Relaxed structures: P63/mmc WSe2(0001) on F-43m InP(111)B

7 cells of WSe2(0001) on 4 of InP(111)B, with [41-50] along [10-1]; the film is strained by −4.6% and −4.6% in the plane and +3.2% along its normal. The learned potential PET-MAD placed the film on the substrate, for up to three pairs of terminations. DFT then relaxed up to 6 Å on each side of the interface, with the rest of the substrate held and the rest of the film rigid, and the same atoms of each slab alone.

The interface (28 In, 28 P, 56 Se and 28 W atoms), relaxed in r2SCAN+rVV10:
140
Lattice="8.3241 0 0 -4.162 7.2089 0 0 0 61.44" pbc="T T F"
In 4.173 2.575 6.673
In -2.222 5.916 6.672
In 2.248 5.921 6.671
P 0.015 0.289 6.788
P -1.818 3.456 6.787
P 1.844 3.461 6.784
P 0.013 7.205 6.856
In 0.009 0.018 9.376
In -2.058 3.595 9.376
In 2.071 3.595 9.373
In 0.01 7.208 9.466
P 4.169 4.805 10.245
P 2.083 1.206 10.264
P 6.259 1.204 10.265
P 0.007 4.796 10.264
In 2.081 1.202 12.804
In 6.243 1.202 12.804
In 0 4.806 12.804
In 4.162 4.806 12.804
P 0 2.403 13.654
P 4.162 2.403 13.654
P -2.081 6.007 13.654
P 2.081 6.007 13.654
In 0 2.403 16.203
In 4.162 2.403 16.203
In -2.081 6.007 16.203
In 2.081 6.007 16.203
P 0 0 17.052
P 4.162 0 17.052
P -2.081 3.604 17.052
P 2.081 3.604 17.052
In 0 0 19.601
In 4.162 0 19.601
In -2.081 3.604 19.601
In 2.081 3.604 19.601
P 2.081 1.202 20.451
P 6.243 1.202 20.451
P 0 4.806 20.451
P 4.162 4.806 20.451
In 2.081 1.202 22.999
In 6.243 1.202 22.999
In 0 4.806 22.999
In 4.162 4.806 22.999
P -0.004 2.404 23.778
P 4.165 2.405 23.781
P -2.079 6.003 23.782
P 2.08 6.008 24.031
In -0.151 2.477 26.298
In 4.298 2.5 26.3
In -2.076 5.843 26.301
In 2.067 6.016 26.722
P 0.123 0.056 27.244
P 2.067 3.471 27.242
P 4.034 0.091 27.252
P -2.08 3.604 27.468
In 2.064 1.213 28.526
Se 5.693 0.532 31.024
Se 0.333 1.571 31.049
Se 3.327 2.595 31.045
Se -2.036 3.621 31.042
Se 0.936 4.652 31.025
Se 3.909 5.68 31.026
Se -1.445 6.697 31.047
W 3.915 0.869 32.76
W 6.87 1.909 32.771
W 1.536 2.941 32.761
W 4.516 3.973 32.77
W -0.842 4.98 32.771
W 2.127 6.024 32.755
W -3.231 7.052 32.761
Se 5.691 0.527 34.486
Se 0.342 1.565 34.482
Se 3.318 2.589 34.482
Se -2.036 3.621 34.499
Se 0.942 4.651 34.486
Se 3.906 5.685 34.486
Se -1.445 6.709 34.483
Se 7.472 0.195 37.901
Se 2.121 1.225 37.901
Se 5.094 2.255 37.901
Se -0.257 3.285 37.901
Se 2.716 4.315 37.901
Se -2.635 5.344 37.901
Se 0.337 6.374 37.901
W 3.904 0.881 39.626
W 6.877 1.911 39.626
W 1.526 2.941 39.626
W 4.498 3.971 39.626
W -0.853 5.001 39.626
W 2.12 6.031 39.626
W -3.231 7.061 39.626
Se 7.472 0.196 41.351
Se 2.12 1.226 41.351
Se 5.093 2.256 41.351
Se -0.258 3.285 41.351
Se 2.715 4.315 41.351
Se -2.636 5.345 41.351
Se 0.337 6.375 41.351
Se 3.904 0.879 44.651
Se 6.877 1.909 44.651
Se 1.525 2.939 44.651
Se 4.498 3.969 44.651
Se -0.853 4.999 44.651
Se 2.12 6.029 44.651
Se -3.231 7.059 44.651
W 7.471 0.194 46.376
W 2.12 1.223 46.376
W 5.093 2.253 46.376
W -0.258 3.283 46.376
W 2.715 4.313 46.376
W -2.637 5.343 46.376
W 0.336 6.373 46.376
Se 3.905 0.881 48.101
Se 6.878 1.91 48.101
Se 1.526 2.94 48.101
Se 4.499 3.97 48.101
Se -0.852 5 48.101
Se 2.121 6.03 48.101
Se -3.23 7.06 48.101
Se 7.484 0.197 51.465
Se 2.133 1.227 51.465
Se 5.106 2.256 51.465
Se -0.245 3.286 51.465
Se 2.728 4.316 51.465
Se -2.624 5.346 51.465
Se 0.349 6.376 51.465
W 3.915 0.884 53.189
W 6.888 1.914 53.189
W 1.536 2.944 53.189
W 4.509 3.974 53.189
W -0.842 5.003 53.189
W 2.131 6.033 53.189
W -3.22 7.063 53.189
Se 7.484 0.201 54.919
Se 2.133 1.23 54.919
Se 5.106 2.26 54.919
Se -0.245 3.29 54.919
Se 2.728 4.32 54.919
Se -2.623 5.35 54.919
Se 0.349 6.38 54.919

The strained slab of P63/mmc WSe2(0001) alone (56 Se and 28 W atoms), relaxed in r2SCAN+rVV10:
84
Lattice="8.3241 0 0 -4.162 7.2089 0 0 0 38.4" pbc="T T F"
Se 5.707 0.524 7.27
Se 0.356 1.554 7.27
Se 3.328 2.584 7.27
Se -2.023 3.614 7.27
Se 0.95 4.644 7.27
Se 3.923 5.674 7.27
Se -1.428 6.703 7.27
W 3.925 0.867 8.991
W 6.898 1.897 8.991
W 1.547 2.927 8.991
W 4.52 3.957 8.991
W -0.831 4.987 8.991
W 2.142 6.016 8.991
W -3.21 7.046 8.991
Se 5.708 0.524 10.713
Se 0.356 1.554 10.713
Se 3.329 2.584 10.713
Se -2.022 3.614 10.713
Se 0.951 4.644 10.713
Se 3.924 5.673 10.713
Se -1.427 6.703 10.713
Se 7.502 0.175 14.053
Se 2.151 1.205 14.053
Se 5.124 2.235 14.053
Se -0.227 3.265 14.053
Se 2.746 4.295 14.053
Se -2.606 5.324 14.053
Se 0.367 6.354 14.053
W 3.934 0.862 15.779
W 6.907 1.892 15.779
W 1.556 2.921 15.779
W 4.528 3.951 15.779
W -0.823 4.981 15.779
W 2.15 6.011 15.779
W -3.201 7.041 15.779
Se 7.502 0.176 17.504
Se 2.15 1.206 17.504
Se 5.123 2.236 17.504
Se -0.228 3.265 17.504
Se 2.745 4.295 17.504
Se -2.606 5.325 17.504
Se 0.367 6.355 17.504
Se 3.934 0.86 20.804
Se 6.907 1.889 20.804
Se 1.555 2.919 20.804
Se 4.528 3.949 20.804
Se -0.823 4.979 20.804
Se 2.15 6.009 20.804
Se -3.201 7.039 20.804
W 7.501 0.174 22.529
W 2.15 1.204 22.529
W 5.123 2.233 22.529
W -0.228 3.263 22.529
W 2.745 4.293 22.529
W -2.607 5.323 22.529
W 0.366 6.353 22.529
Se 3.935 0.861 24.254
Se 6.907 1.891 24.254
Se 1.556 2.92 24.254
Se 4.529 3.95 24.254
Se -0.822 4.98 24.254
Se 2.151 6.01 24.254
Se -3.2 7.04 24.254
Se 7.514 0.177 27.618
Se 2.163 1.207 27.618
Se 5.136 2.236 27.618
Se -0.215 3.266 27.618
Se 2.757 4.296 27.618
Se -2.594 5.326 27.618
Se 0.379 6.356 27.618
W 3.945 0.864 29.342
W 6.918 1.894 29.342
W 1.566 2.924 29.342
W 4.539 3.954 29.342
W -0.812 4.984 29.342
W 2.161 6.013 29.342
W -3.19 7.043 29.342
Se 7.514 0.181 31.072
Se 2.163 1.211 31.072
Se 5.136 2.24 31.072
Se -0.215 3.27 31.072
Se 2.758 4.3 31.072
Se -2.593 5.33 31.072
Se 0.379 6.36 31.072

The interface (28 In, 28 P, 56 Se and 28 W atoms), relaxed in r2SCAN+rVV10:
140
Lattice="8.3241 0 0 -4.162 7.2089 0 0 0 64" pbc="T T F"
P -2.079 6.01 6.94
In -2.077 3.839 8.508
In -3.952 7.098 8.514
In -0.203 7.091 8.515
P 6.247 1.202 9.098
In 2.088 3.614 9.399
P 2.087 1.191 9.689
P -0.014 4.817 9.688
P 4.189 4.822 9.69
In 6.242 1.203 11.878
In 2.081 1.203 12.214
In 0.002 4.806 12.214
In 4.161 4.806 12.215
P 0 2.403 12.974
P 4.162 2.403 12.974
P -2.081 6.007 12.974
P 2.081 6.007 12.974
In 0 2.403 15.523
In 4.162 2.403 15.523
In -2.081 6.007 15.523
In 2.081 6.007 15.523
P 0 0 16.373
P 4.162 0 16.373
P -2.081 3.604 16.373
P 2.081 3.604 16.373
In 0 0 18.921
In 4.162 0 18.921
In -2.081 3.604 18.921
In 2.081 3.604 18.921
P 2.081 1.202 19.771
P 6.243 1.202 19.771
P 0 4.806 19.771
P 4.162 4.806 19.771
In 2.081 1.202 22.32
In 6.243 1.202 22.32
In 0 4.806 22.32
In 4.162 4.806 22.32
P 0 2.403 23.169
P 4.162 2.403 23.169
P -2.081 6.007 23.169
P 2.081 6.007 23.169
In -0.011 2.39 25.715
In 4.152 2.41 25.729
In -2.101 6.021 25.715
In 2.088 6.03 25.715
P -0.003 0.006 26.523
P -2.058 3.628 26.579
P 2.039 3.634 26.567
P -0.007 7.181 26.583
In -0.002 0.011 29.067
In 4.156 0.481 29.089
In 2.479 3.384 29.065
In 5.829 3.383 29.086
P 2.006 1.186 30.155
P 6.313 1.175 30.155
P 4.143 4.895 30.154
Se 4.797 0.822 33.378
Se -0.542 1.852 33.372
Se 2.427 2.886 33.374
Se 5.402 3.907 33.378
Se 0.046 4.941 33.367
Se 3.017 5.977 33.372
Se -2.335 6.992 33.375
W 6.584 0.482 35.096
W 1.238 1.507 35.095
W 4.207 2.539 35.099
W -1.141 3.568 35.099
W 1.829 4.601 35.096
W 4.799 5.625 35.097
W -0.552 6.656 35.099
Se 4.802 0.822 36.82
Se -0.545 1.851 36.819
Se 2.424 2.883 36.819
Se 5.399 3.911 36.821
Se 0.048 4.941 36.821
Se 3.018 5.974 36.819
Se -2.334 6.999 36.82
Se 0.057 0.13 40.227
Se 3.03 1.16 40.227
Se 6.003 2.19 40.227
Se 0.652 3.22 40.227
Se 3.624 4.25 40.227
Se -1.727 5.279 40.227
Se 1.246 6.309 40.227
W 6.597 0.474 41.952
W 1.246 1.504 41.952
W 4.218 2.534 41.952
W -1.133 3.564 41.952
W 1.84 4.593 41.952
W 4.813 5.623 41.952
W -0.538 6.653 41.952
Se 0.057 0.131 43.677
Se 3.03 1.161 43.677
Se 6.003 2.191 43.677
Se 0.652 3.221 43.677
Se 3.625 4.25 43.677
Se -1.726 5.28 43.677
Se 1.247 6.31 43.677
Se 6.595 0.473 46.977
Se 1.244 1.503 46.977
Se 4.216 2.533 46.977
Se -1.135 3.563 46.977
Se 1.838 4.593 46.977
Se 4.811 5.623 46.977
Se -0.54 6.652 46.977
W 0.055 0.13 48.702
W 3.028 1.16 48.702
W 6.001 2.19 48.702
W 0.65 3.22 48.702
W 3.622 4.25 48.702
W -1.729 5.28 48.702
W 1.244 6.309 48.702
Se 6.596 0.473 50.427
Se 1.245 1.503 50.427
Se 4.218 2.533 50.427
Se -1.133 3.563 50.427
Se 1.84 4.593 50.427
Se 4.812 5.622 50.427
Se -0.539 6.652 50.427
Se 0.064 0.121 53.791
Se 3.037 1.151 53.791
Se 6.01 2.18 53.791
Se 0.659 3.21 53.791
Se 3.632 4.24 53.791
Se -1.719 5.27 53.791
Se 1.253 6.3 53.791
W 6.604 0.466 55.515
W 1.253 1.496 55.515
W 4.226 2.526 55.515
W -1.125 3.556 55.515
W 1.848 4.585 55.515
W 4.821 5.615 55.515
W -0.531 6.645 55.515
Se 0.068 0.122 57.245
Se 3.041 1.152 57.245
Se 6.013 2.182 57.245
Se 0.662 3.212 57.245
Se 3.635 4.242 57.245
Se -1.716 5.272 57.245
Se 1.257 6.301 57.245
